Relaxed structures from a DFT study of S on As's site at the coherent twin boundary on (111) in InAs (F-43m)

They can include metastable forms and reference structures, such as a clean host or a free molecule. Learned potentials proposed many of the starting structures, and made any amorphous part.

A guest at one site (As119In120S, charge +1), relaxed in r2SCAN:
240
Lattice="12.9594 -7.4821 0 0 14.9643 0 0 0 35.287" pbc="T T T"
As 6.482 -3.74 2.636
As 10.801 -3.74 2.636
As 0.001 0.001 2.637
As 4.321 0.001 2.636
As 8.641 0.001 2.64
As 2.161 3.742 2.636
As 6.48 3.742 2.636
As 10.801 3.742 2.636
As 0.001 7.484 2.636
As 4.321 7.483 2.639
As 8.641 7.483 2.636
As 2.161 11.224 2.636
In 8.642 -4.987 3.514
In 2.162 -1.246 3.513
In 6.48 -1.247 3.514
In 10.803 -1.246 3.514
In 0.002 2.496 3.512
In 4.32 2.495 3.514
In 8.641 2.497 3.514
In 2.16 6.236 3.514
In 6.482 6.235 3.514
In 10.801 6.236 3.512
In 0.002 9.978 3.514
In 4.322 9.979 3.514
As 8.642 -4.988 6.162
As 2.161 -1.246 6.161
As 6.478 -1.247 6.163
As 10.803 -1.248 6.163
As 0.001 2.494 6.161
As 4.32 2.494 6.162
As 8.641 2.498 6.163
As 2.159 6.234 6.162
As 6.484 6.235 6.163
As 10.801 6.236 6.161
As 0.002 9.978 6.162
As 4.321 9.98 6.163
In 10.803 -6.235 7.042
In 4.318 -2.491 7.049
In 8.641 -2.492 7.039
In 2.16 1.247 7.042
In 6.482 1.248 7.04
In 10.801 1.247 7.039
In 0.002 4.985 7.049
In 4.322 4.99 7.039
In 8.645 4.991 7.049
In 2.162 8.729 7.039
In 6.481 8.73 7.039
In 0.002 12.473 7.042
As 10.799 -6.234 9.704
As 4.313 -2.49 9.713
As 8.638 -2.492 9.698
As 2.162 1.248 9.705
As 6.483 1.248 9.699
As 10.8 1.244 9.698
As 0 4.98 9.712
As 4.323 4.989 9.698
As 8.648 4.993 9.712
As 2.161 8.726 9.698
As 6.478 8.73 9.698
As 0.001 12.469 9.705
In 8.635 -4.986 10.57
In 2.151 -1.242 10.585
In 6.479 -1.245 10.574
In 10.798 -1.249 10.574
In 0 2.483 10.585
In 4.324 2.496 10.57
In 8.643 2.493 10.574
In 2.162 6.233 10.574
In 6.481 6.237 10.574
In 10.81 6.241 10.584
In 0 9.971 10.57
In 4.318 9.975 10.574
As 8.632 -4.984 13.219
As 6.482 -1.247 13.224
As 10.798 -1.245 13.224
As 4.327 2.498 13.219
As 8.639 2.492 13.224
As 2.161 6.236 13.223
As 6.478 6.235 13.223
As 0.001 9.967 13.219
As 4.321 9.973 13.224
As 2.164 -1.25 13.251
As 0 2.498 13.251
As 10.795 6.232 13.251
In 6.474 -3.739 14.105
In 10.785 -3.736 14.095
In -0.001 -0.001 14.073
In 4.331 0.009 14.096
In 8.639 0 14.108
In 2.174 3.746 14.095
In 6.485 3.744 14.105
In 10.802 3.726 14.095
In 0 7.475 14.105
In 4.32 7.481 14.107
In 8.627 7.491 14.095
In 2.157 11.208 14.095
As 10.82 -3.747 16.742
As 4.304 -0.017 16.742
As 2.138 3.735 16.742
As 10.792 3.761 16.742
As 8.654 7.465 16.742
As 2.166 11.243 16.742
As 6.486 -3.746 16.751
S -0.001 -0.001 16.755
As 8.639 -0.001 16.754
As 6.472 3.736 16.751
As 0 7.489 16.751
As 4.319 7.481 16.754
In 10.77 -6.219 17.649
In 8.645 -2.501 17.643
In 6.471 1.243 17.643
In 2.188 1.263 17.65
In 10.801 1.254 17.642
In 4.313 4.981 17.642
In 2.157 8.736 17.642
In 6.487 8.725 17.642
In -0.001 12.435 17.649
In 4.333 -2.503 17.651
In -0.001 5.003 17.651
In 8.625 4.979 17.651
As 8.645 -2.496 20.282
As 12.958 -2.486 20.287
As 2.136 1.233 20.278
As 6.475 1.24 20.282
As 10.796 1.252 20.281
As 4.312 4.986 20.281
As 8.63 4.982 20.287
As 2.162 8.734 20.281
As 6.483 8.723 20.281
As 10.821 8.715 20.277
As -0.001 12.495 20.277
As 4.327 12.464 20.287
In 12.957 -4.972 21.177
In 6.484 -1.251 21.173
In 10.797 -1.241 21.173
In 4.314 2.49 21.155
In 8.632 2.489 21.173
In 12.958 2.498 21.155
In 2.159 6.241 21.172
In 6.472 6.231 21.172
In 10.784 6.225 21.176
In 4.324 9.971 21.173
In 8.642 9.972 21.155
In 2.173 13.708 21.177
As 6.481 -1.25 23.809
As 10.799 -1.244 23.81
As -0.001 2.494 23.811
As 4.31 2.489 23.796
As 8.635 2.492 23.81
As 2.158 6.238 23.809
As 6.476 6.232 23.809
As 10.798 6.234 23.81
As -0.001 9.985 23.796
As 4.322 9.974 23.809
As 8.647 9.971 23.796
As 2.159 13.716 23.811
In 10.797 -3.739 24.698
In 4.321 -0.002 24.698
In 8.638 -0.001 24.701
In 12.958 0.007 24.693
In 2.159 3.743 24.698
In 6.471 3.736 24.693
In 10.796 3.738 24.698
In 4.318 7.481 24.701
In 8.635 7.48 24.698
In 12.958 7.481 24.699
In 2.161 11.22 24.698
In 6.485 11.218 24.693
As 6.482 -3.743 27.343
As 10.799 -3.741 27.347
As 0 0 27.348
As 4.32 0 27.347
As 8.639 0 27.349
As 2.16 3.741 27.347
As 6.477 3.74 27.343
As 10.799 3.741 27.347
As 0 7.486 27.343
As 4.32 7.482 27.349
As 8.639 7.482 27.347
As 2.16 11.223 27.347
In 8.64 -4.988 28.231
In 2.161 -1.247 28.229
In 6.48 -1.248 28.229
In 10.801 -1.245 28.229
In 0 2.495 28.229
In 4.319 2.494 28.231
In 8.638 2.495 28.229
In 2.159 6.237 28.228
In 6.48 6.234 28.228
In 10.799 6.235 28.229
In 0 9.977 28.231
In 4.322 9.977 28.228
As 8.64 -4.988 30.873
As 2.16 -1.247 30.871
As 6.48 -1.247 30.87
As 10.8 -1.246 30.871
As 0 2.495 30.871
As 4.32 2.494 30.873
As 8.639 2.495 30.871
As 2.159 6.236 30.87
As 6.48 6.235 30.87
As 10.799 6.235 30.871
As 0 9.977 30.873
As 4.32 9.977 30.87
In 10.8 -6.235 31.752
In 4.321 -2.494 31.753
In 8.64 -2.493 31.752
In 2.16 1.247 31.752
In 6.481 1.247 31.752
In 10.799 1.248 31.752
In 0 4.989 31.753
In 4.32 4.989 31.752
In 8.64 4.989 31.753
In 2.161 8.73 31.752
In 6.48 8.729 31.752
In 0 12.471 31.752
As 10.8 -6.234 34.397
As 4.321 -2.493 34.397
As 8.641 -2.492 34.397
As 2.16 1.248 34.397
As 6.481 1.247 34.397
As 10.8 1.248 34.397
As 0.001 4.989 34.397
As 4.32 4.99 34.397
As 8.64 4.989 34.398
As 2.161 8.73 34.397
As 6.48 8.73 34.397
As 0.001 12.471 34.397
In 6.482 -3.74 35.276
In 10.801 -3.74 35.276
In 0.001 0.001 35.277
In 4.321 0.001 35.276
In 8.641 0.001 35.279
In 2.161 3.742 35.276
In 6.48 3.742 35.276
In 10.801 3.742 35.276
In 0.001 7.484 35.276
In 4.321 7.483 35.279
In 8.641 7.483 35.276
In 2.161 11.224 35.276
